Relaxed surfaces of Sc2GeTe4 (R-3m)

Miller indices refer to the conventional cell with roughly a = 4.1 Å, c = 40.7 Å. A slab's termination, or an adsorbate's site, needn't be the most stable one. Unless it was free, the lattice is the bulk crystal's, which may come from another functional.

A (0001) slab (1 Ge, 2 Sc and 4 Te atoms), relaxed in r2SCAN+rVV10:
7
Lattice="4.1132 0 0 -2.0566 3.5622 0 0 0 25.261" pbc="T T F"
Te 0 0 7.423
Sc 0 2.375 8.952
Te 2.057 1.187 10.881
Ge 0 0 12.631
Te 0 2.375 14.38
Sc 2.057 1.187 16.309
Te 0 0 17.838

A (0001) slab (2 Ge, 4 Sc and 8 Te atoms), relaxed in r2SCAN+rVV10 with the first 8 atoms held:
14
Lattice="4.1132 0 0 -2.0566 3.5622 0 0 0 38.7687" pbc="T T F"
Ge 0 0 12.631
Te 0 2.375 14.379
Sc 2.057 1.187 16.276
Te 0 0 17.811
Te 0 2.375 20.958
Sc 2.057 1.187 22.493
Te 0 0 24.389
Ge 0 2.375 26.138
Te 0 0 7.423
Sc 0 2.375 8.952
Te 2.057 1.187 10.881
Te 2.057 1.187 27.887
Sc 0 0 29.817
Te 0 2.375 31.346
